Relaxed structures from a DFT study of the reaction PH2* → PH* + H* (decomposition of an adsorbed fragment; the group's H moves to a surface Si atom that is two bonds from its site, and its P atom bonds to a surface Si atom that is bonded to its site) at the two atoms of one dimer (Si-PH2 and Si-H) on otherwise clean Si(001)-2×1, with one P atom in the nearest like top site that isn't bonded to the site

They can include metastable forms and reference structures, such as a clean host or a free molecule. Learned potentials proposed many of the starting structures, and made any amorphous part.

A slab (H35P2Si111, net moment 1 μB), relaxed in r2SCAN+rVV10 with the first 64 atoms held:
148
Lattice="15.3748 0 0 0 15.3748 0 0 0 25" pbc="T T F"
H 1.922 0.789 6
H 5.766 0.789 6
H 9.609 0.789 6
H 13.453 0.789 6
H 1.922 3.055 6
H 5.766 3.055 6
H 9.609 3.055 6
H 13.453 3.055 6
H 1.922 4.633 6
H 5.766 4.633 6
H 9.609 4.633 6
H 13.453 4.633 6
H 1.922 6.899 6
H 5.766 6.899 6
H 9.609 6.899 6
H 13.453 6.899 6
H 1.922 8.476 6
H 5.766 8.476 6
H 9.609 8.476 6
H 13.453 8.476 6
H 1.922 10.742 6
H 5.766 10.742 6
H 9.609 10.742 6
H 13.453 10.742 6
H 1.922 12.32 6
H 5.766 12.32 6
H 9.609 12.32 6
H 13.453 12.32 6
H 1.922 14.586 6
H 5.766 14.586 6
H 9.609 14.586 6
H 13.453 14.586 6
Si 1.922 1.922 6.968
Si 5.766 1.922 6.968
Si 9.609 1.922 6.968
Si 13.453 1.922 6.968
Si 1.922 5.766 6.968
Si 5.766 5.766 6.968
Si 9.609 5.766 6.968
Si 13.453 5.766 6.968
Si 1.922 9.609 6.968
Si 5.766 9.609 6.968
Si 9.609 9.609 6.968
Si 13.453 9.609 6.968
Si 1.922 13.453 6.968
Si 5.766 13.453 6.968
Si 9.609 13.453 6.968
Si 13.453 13.453 6.968
Si 0 1.922 8.327
Si 3.844 1.922 8.327
Si 7.687 1.922 8.327
Si 11.531 1.922 8.327
Si 0 5.766 8.327
Si 3.844 5.766 8.327
Si 7.687 5.766 8.327
Si 11.531 5.766 8.327
Si 0 9.609 8.327
Si 3.844 9.609 8.327
Si 7.687 9.609 8.327
Si 11.531 9.609 8.327
Si 0 13.453 8.327
Si 3.844 13.453 8.327
Si 7.687 13.453 8.327
Si 11.531 13.453 8.327
Si 3.868 0.004 9.698
Si 7.638 0.005 9.701
Si 11.527 0.008 9.705
Si 15.306 0.001 9.684
Si 3.891 3.836 9.662
Si 7.662 3.841 9.664
Si 11.617 3.83 9.656
Si 15.365 3.841 9.681
Si 3.862 7.692 9.678
Si 7.636 7.69 9.67
Si 11.583 7.702 9.658
Si 15.329 7.69 9.674
Si 3.906 11.529 9.692
Si 7.672 11.528 9.705
Si 11.542 11.524 9.723
Si 15.335 11.531 9.695
Si 1.955 3.839 10.942
Si 9.651 3.797 10.872
Si 1.902 7.688 10.942
Si 9.617 7.747 10.883
Si 1.94 11.533 10.938
Si 1.887 15.373 10.941
Si 9.571 0.012 11.008
Si 9.59 11.52 11.048
Si 13.418 -0.001 11.147
Si 5.77 3.809 11.096
Si 13.489 3.832 11.127
Si 5.745 7.705 11.12
Si 13.45 7.701 11.125
Si 5.753 0.002 11.167
Si 5.796 11.533 11.164
Si 13.449 11.535 11.164
Si 9.764 5.768 12.035
Si 1.917 1.919 12.27
Si 9.585 1.974 12.31
Si 1.952 5.764 12.265
Si 1.911 9.612 12.265
Si 1.911 13.452 12.271
Si 5.73 5.74 12.447
Si 9.567 9.558 12.361
Si 9.576 13.469 12.354
Si 13.514 5.765 12.501
Si 5.772 1.943 12.577
Si 13.444 1.927 12.553
Si 5.76 9.595 12.575
Si 13.436 9.6 12.565
Si 5.775 13.457 12.581
Si 13.425 13.464 12.575
Si 7.902 5.762 13.351
Si 11.455 5.79 13.661
Si 0.099 1.81 13.809
Si 11.4 1.922 13.792
Si 3.731 2.027 13.806
Si 3.766 5.654 13.812
Si 0.136 5.869 13.793
Si 0.1 9.497 13.803
Si 11.402 9.605 13.827
Si 3.724 9.723 13.799
Si 3.729 13.347 13.801
Si 11.399 13.465 13.843
Si 0.091 13.562 13.805
Si 7.803 1.872 13.859
Si 7.739 9.475 13.921
Si 7.772 13.624 13.875
Si 1 3.835 14.533
Si 2.867 7.686 14.532
Si 0.978 11.532 14.537
Si 2.845 15.373 14.543
Si 8.567 11.549 14.653
P 8.417 4.068 14.807
Si 10.638 0.03 14.929
Si 10.76 3.915 14.875
Si 8.457 7.373 14.944
Si 10.84 7.624 14.97
Si 10.814 11.527 15.044
Si 8.278 0.082 15.348
Si 3.223 3.84 15.267
Si 0.643 7.681 15.257
Si 3.203 11.535 15.262
Si 0.622 15.372 15.266
H 11.05 3.999 16.336
P 7.668 5.617 16.335
H 11.349 7.503 16.368
H 8.703 5.492 17.306

A slab (H35P2Si111, net moment 1 μB), relaxed in r2SCAN+rVV10 with the first 64 atoms held:
148
Lattice="15.3748 0 0 0 15.3748 0 0 0 25" pbc="T T F"
H 1.922 0.789 6
H 5.766 0.789 6
H 9.609 0.789 6
H 13.453 0.789 6
H 1.922 3.055 6
H 5.766 3.055 6
H 9.609 3.055 6
H 13.453 3.055 6
H 1.922 4.633 6
H 5.766 4.633 6
H 9.609 4.633 6
H 13.453 4.633 6
H 1.922 6.899 6
H 5.766 6.899 6
H 9.609 6.899 6
H 13.453 6.899 6
H 1.922 8.476 6
H 5.766 8.476 6
H 9.609 8.476 6
H 13.453 8.476 6
H 1.922 10.742 6
H 5.766 10.742 6
H 9.609 10.742 6
H 13.453 10.742 6
H 1.922 12.32 6
H 5.766 12.32 6
H 9.609 12.32 6
H 13.453 12.32 6
H 1.922 14.586 6
H 5.766 14.586 6
H 9.609 14.586 6
H 13.453 14.586 6
Si 1.922 1.922 6.968
Si 5.766 1.922 6.968
Si 9.609 1.922 6.968
Si 13.453 1.922 6.968
Si 1.922 5.766 6.968
Si 5.766 5.766 6.968
Si 9.609 5.766 6.968
Si 13.453 5.766 6.968
Si 1.922 9.609 6.968
Si 5.766 9.609 6.968
Si 9.609 9.609 6.968
Si 13.453 9.609 6.968
Si 1.922 13.453 6.968
Si 5.766 13.453 6.968
Si 9.609 13.453 6.968
Si 13.453 13.453 6.968
Si 0 1.922 8.327
Si 3.844 1.922 8.327
Si 7.687 1.922 8.327
Si 11.531 1.922 8.327
Si 0 5.766 8.327
Si 3.844 5.766 8.327
Si 7.687 5.766 8.327
Si 11.531 5.766 8.327
Si 0 9.609 8.327
Si 3.844 9.609 8.327
Si 7.687 9.609 8.327
Si 11.531 9.609 8.327
Si 0 13.453 8.327
Si 3.844 13.453 8.327
Si 7.687 13.453 8.327
Si 11.531 13.453 8.327
Si 3.869 0.003 9.693
Si 7.629 0.001 9.687
Si 15.313 0 9.683
Si 3.897 3.843 9.675
Si 7.661 3.845 9.676
Si 11.592 3.846 9.675
Si 15.356 3.844 9.687
Si 3.867 7.684 9.691
Si 7.632 7.686 9.682
Si 11.56 7.689 9.679
Si 15.313 7.687 9.684
Si 3.902 11.533 9.68
Si 7.673 11.532 9.688
Si 11.585 11.53 9.691
Si 15.35 11.531 9.69
Si 11.548 15.372 9.686
Si 1.894 0.002 10.942
Si 1.95 3.844 10.943
Si 9.632 3.854 10.918
Si 1.894 7.687 10.943
Si 9.595 7.693 10.928
Si 1.949 11.532 10.94
Si 9.583 15.368 10.949
Si 9.631 11.528 10.963
Si 5.778 3.838 11.125
Si 13.474 3.846 11.138
Si 5.751 7.676 11.148
Si 13.429 7.689 11.145
Si 5.79 11.539 11.135
Si 13.425 15.37 11.142
Si 5.75 0.012 11.159
Si 13.472 11.527 11.153
Si 9.585 1.936 12.227
Si 9.62 5.772 12.227
Si 1.923 1.922 12.272
Si 1.922 5.766 12.271
Si 1.919 9.611 12.268
Si 9.64 9.595 12.267
Si 1.922 13.454 12.268
Si 9.604 13.454 12.295
Si 13.456 1.924 12.541
Si 5.769 5.739 12.549
Si 5.749 9.613 12.532
Si 5.781 1.945 12.568
Si 13.444 5.76 12.551
Si 13.438 9.606 12.566
Si 5.764 13.455 12.556
Si 13.447 13.453 12.562
Si 11.397 1.959 13.746
Si 7.841 5.676 13.73
Si 7.787 9.551 13.75
Si 0.104 1.812 13.805
Si 3.741 2.037 13.808
Si 7.849 1.96 13.778
Si 3.74 5.651 13.808
Si 11.387 5.767 13.765
Si 0.101 5.871 13.802
Si 0.102 9.502 13.802
Si 11.399 9.65 13.815
Si 3.733 9.721 13.803
Si 3.735 13.349 13.805
Si 11.423 13.341 13.833
Si 0.108 13.559 13.804
Si 7.781 13.581 13.83
Si 2.857 0.007 14.54
Si 0.985 3.844 14.539
Si 2.86 7.685 14.534
Si 0.992 11.529 14.539
Si 10.486 15.349 14.543
Si 8.7 11.555 14.56
Si 10.621 3.854 14.937
P 8.295 3.844 15.049
Si 8.408 7.619 14.998
Si 10.812 7.69 14.993
Si 8.274 0.084 15.209
Si 10.915 11.499 15.237
Si 0.631 -0.001 15.264
Si 3.206 3.844 15.27
Si 0.636 7.687 15.256
Si 3.217 11.534 15.266
H 11.097 3.829 16.348
H 11.332 7.655 16.392
H 6.192 7.552 16.504
P 7.507 7.693 17.047

A slab (H35P2Si111, net moment 1 μB), relaxed in r2SCAN+rVV10 with the first 64 atoms held:
148
Lattice="15.3748 0 0 0 15.3748 0 0 0 25" pbc="T T F"
H 1.922 0.789 6
H 5.766 0.789 6
H 9.609 0.789 6
H 13.453 0.789 6
H 1.922 3.055 6
H 5.766 3.055 6
H 9.609 3.055 6
H 13.453 3.055 6
H 1.922 4.633 6
H 5.766 4.633 6
H 9.609 4.633 6
H 13.453 4.633 6
H 1.922 6.899 6
H 5.766 6.899 6
H 9.609 6.899 6
H 13.453 6.899 6
H 1.922 8.476 6
H 5.766 8.476 6
H 9.609 8.476 6
H 13.453 8.476 6
H 1.922 10.742 6
H 5.766 10.742 6
H 9.609 10.742 6
H 13.453 10.742 6
H 1.922 12.32 6
H 5.766 12.32 6
H 9.609 12.32 6
H 13.453 12.32 6
H 1.922 14.586 6
H 5.766 14.586 6
H 9.609 14.586 6
H 13.453 14.586 6
Si 1.922 1.922 6.968
Si 5.766 1.922 6.968
Si 9.609 1.922 6.968
Si 13.453 1.922 6.968
Si 1.922 5.766 6.968
Si 5.766 5.766 6.968
Si 9.609 5.766 6.968
Si 13.453 5.766 6.968
Si 1.922 9.609 6.968
Si 5.766 9.609 6.968
Si 9.609 9.609 6.968
Si 13.453 9.609 6.968
Si 1.922 13.453 6.968
Si 5.766 13.453 6.968
Si 9.609 13.453 6.968
Si 13.453 13.453 6.968
Si 0 1.922 8.327
Si 3.844 1.922 8.327
Si 7.687 1.922 8.327
Si 11.531 1.922 8.327
Si 0 5.766 8.327
Si 3.844 5.766 8.327
Si 7.687 5.766 8.327
Si 11.531 5.766 8.327
Si 0 9.609 8.327
Si 3.844 9.609 8.327
Si 7.687 9.609 8.327
Si 11.531 9.609 8.327
Si 0 13.453 8.327
Si 3.844 13.453 8.327
Si 7.687 13.453 8.327
Si 11.531 13.453 8.327
Si 3.875 -0.001 9.704
Si 15.307 0 9.685
Si 3.899 3.846 9.685
Si 7.659 3.848 9.688
Si 15.343 3.845 9.692
Si 11.559 3.855 9.7
Si 3.866 7.677 9.679
Si 7.641 7.683 9.678
Si 11.588 7.672 9.658
Si 15.329 7.684 9.677
Si 3.896 11.54 9.667
Si 7.665 11.536 9.672
Si 11.608 11.546 9.664
Si 15.361 11.534 9.684
Si 7.635 15.371 9.704
Si 11.52 15.365 9.711
Si 1.89 0.002 10.941
Si 1.942 3.843 10.943
Si 1.904 7.686 10.942
Si 9.63 7.653 10.889
Si 1.954 11.534 10.941
Si 9.649 11.576 10.894
Si 9.599 3.879 10.982
Si 9.562 15.34 11.022
Si 5.783 3.847 11.148
Si 5.745 7.657 11.125
Si 13.45 7.678 11.127
Si 13.483 11.536 11.135
Si 5.774 11.557 11.11
Si 13.414 15.373 11.146
Si 13.454 3.85 11.15
Si 5.759 15.373 11.184
Si 9.738 9.612 12.074
Si 1.913 1.922 12.272
Si 9.566 1.939 12.273
Si 1.914 5.765 12.27
Si 9.566 5.817 12.314
Si 1.947 9.61 12.266
Si 1.911 13.455 12.268
Si 5.738 9.612 12.446
Si 9.537 13.393 12.363
Si 13.495 9.603 12.518
Si 5.77 1.944 12.579
Si 13.443 1.925 12.554
Si 5.773 5.757 12.583
Si 13.436 5.77 12.562
Si 5.773 13.432 12.593
Si 13.443 13.449 12.558
Si 7.876 9.59 13.394
Si 11.444 9.603 13.69
Si 0.096 1.814 13.809
Si 3.728 2.034 13.811
Si 7.819 1.967 13.815
Si 11.392 1.96 13.785
Si 3.729 5.651 13.804
Si 11.381 5.807 13.798
Si 0.098 5.878 13.806
Si 0.129 9.5 13.792
Si 3.768 9.717 13.8
Si 3.725 13.344 13.802
Si 11.41 13.372 13.82
Si 0.1 13.559 13.81
Si 7.794 5.79 13.887
Si 7.756 13.39 13.955
Si 2.849 0 14.543
Si 0.976 3.846 14.541
Si 2.868 7.69 14.53
Si 0.997 11.531 14.536
Si 10.463 15.355 14.579
Si 10.597 3.877 14.897
Si 10.78 7.757 14.97
Si 8.386 7.933 14.951
Si 8.37 11.232 14.965
Si 10.765 11.432 14.99
P 8.297 3.867 15.085
Si 8.259 0.027 15.154
Si 0.622 0 15.267
Si 3.196 3.845 15.269
Si 0.643 7.694 15.259
Si 3.223 11.529 15.261
H 6.435 9.58 16.234
H 11.323 7.813 16.359
H 11.316 11.379 16.375
P 7.812 9.57 16.615

A slab (H35P2Si111, net moment 1 μB), relaxed in r2SCAN+rVV10 with the first 64 atoms held:
148
Lattice="15.3748 0 0 0 15.3748 0 0 0 25" pbc="T T F"
H 1.922 0.789 6
H 5.766 0.789 6
H 9.609 0.789 6
H 13.453 0.789 6
H 1.922 3.055 6
H 5.766 3.055 6
H 9.609 3.055 6
H 13.453 3.055 6
H 1.922 4.633 6
H 5.766 4.633 6
H 9.609 4.633 6
H 13.453 4.633 6
H 1.922 6.899 6
H 5.766 6.899 6
H 9.609 6.899 6
H 13.453 6.899 6
H 1.922 8.476 6
H 5.766 8.476 6
H 9.609 8.476 6
H 13.453 8.476 6
H 1.922 10.742 6
H 5.766 10.742 6
H 9.609 10.742 6
H 13.453 10.742 6
H 1.922 12.32 6
H 5.766 12.32 6
H 9.609 12.32 6
H 13.453 12.32 6
H 1.922 14.586 6
H 5.766 14.586 6
H 9.609 14.586 6
H 13.453 14.586 6
Si 1.922 1.922 6.968
Si 5.766 1.922 6.968
Si 9.609 1.922 6.968
Si 13.453 1.922 6.968
Si 1.922 5.766 6.968
Si 5.766 5.766 6.968
Si 9.609 5.766 6.968
Si 13.453 5.766 6.968
Si 1.922 9.609 6.968
Si 5.766 9.609 6.968
Si 9.609 9.609 6.968
Si 13.453 9.609 6.968
Si 1.922 13.453 6.968
Si 5.766 13.453 6.968
Si 9.609 13.453 6.968
Si 13.453 13.453 6.968
Si 0 1.922 8.327
Si 3.844 1.922 8.327
Si 7.687 1.922 8.327
Si 11.531 1.922 8.327
Si 0 5.766 8.327
Si 3.844 5.766 8.327
Si 7.687 5.766 8.327
Si 11.531 5.766 8.327
Si 0 9.609 8.327
Si 3.844 9.609 8.327
Si 7.687 9.609 8.327
Si 11.531 9.609 8.327
Si 0 13.453 8.327
Si 3.844 13.453 8.327
Si 7.687 13.453 8.327
Si 11.531 13.453 8.327
Si 3.876 -0.001 9.703
Si 15.307 0 9.684
Si 3.9 3.846 9.685
Si 7.659 3.848 9.689
Si 15.344 3.845 9.692
Si 11.559 3.855 9.701
Si 3.865 7.677 9.678
Si 7.642 7.684 9.679
Si 11.587 7.673 9.659
Si 15.33 7.684 9.676
Si 3.894 11.54 9.666
Si 7.666 11.535 9.673
Si 11.607 11.545 9.665
Si 15.362 11.534 9.684
Si 7.634 15.37 9.704
Si 11.519 15.365 9.711
Si 1.89 0.003 10.94
Si 1.943 3.844 10.942
Si 1.904 7.687 10.942
Si 9.63 7.654 10.893
Si 1.954 11.534 10.942
Si 9.649 11.574 10.898
Si 9.6 3.88 10.984
Si 9.561 15.339 11.024
Si 13.415 -0.001 11.144
Si 5.783 3.848 11.148
Si 13.455 3.849 11.149
Si 5.743 7.655 11.122
Si 13.45 7.677 11.126
Si 13.484 11.537 11.134
Si 5.772 11.558 11.107
Si 5.759 15.372 11.184
Si 9.743 9.611 12.084
Si 1.913 1.922 12.271
Si 9.566 1.938 12.274
Si 1.915 5.766 12.27
Si 9.566 5.817 12.318
Si 1.951 9.61 12.268
Si 1.911 13.457 12.268
Si 5.731 9.611 12.44
Si 9.536 13.393 12.366
Si 13.501 9.603 12.515
Si 5.771 1.944 12.58
Si 13.443 1.925 12.554
Si 5.774 5.758 12.583
Si 13.438 5.769 12.561
Si 5.772 13.432 12.592
Si 13.446 13.451 12.556
Si 7.868 9.589 13.386
Si 11.453 9.602 13.694
Si 0.097 1.814 13.808
Si 3.728 2.033 13.81
Si 7.82 1.968 13.817
Si 11.392 1.963 13.786
Si 3.73 5.651 13.804
Si 11.385 5.799 13.798
Si 0.1 5.88 13.806
Si 0.132 9.5 13.792
Si 3.771 9.717 13.805
Si 3.724 13.343 13.802
Si 11.415 13.375 13.819
Si 0.1 13.561 13.809
Si 7.792 5.795 13.89
Si 7.752 13.383 13.957
Si 2.848 0 14.542
Si 0.977 3.847 14.541
Si 2.871 7.691 14.534
Si 0.999 11.532 14.533
Si 10.466 15.357 14.58
Si 10.601 3.876 14.909
Si 10.795 7.752 14.97
Si 8.402 7.933 14.951
Si 8.382 11.23 14.966
Si 10.776 11.433 14.99
P 8.299 3.868 15.087
Si 8.261 0.025 15.152
Si 0.622 0.001 15.267
Si 3.197 3.845 15.268
Si 0.645 7.694 15.261
Si 3.222 11.529 15.262
H 11.33 7.807 16.362
P 7.539 9.568 16.401
H 11.321 11.384 16.378
H 8.398 9.563 17.538
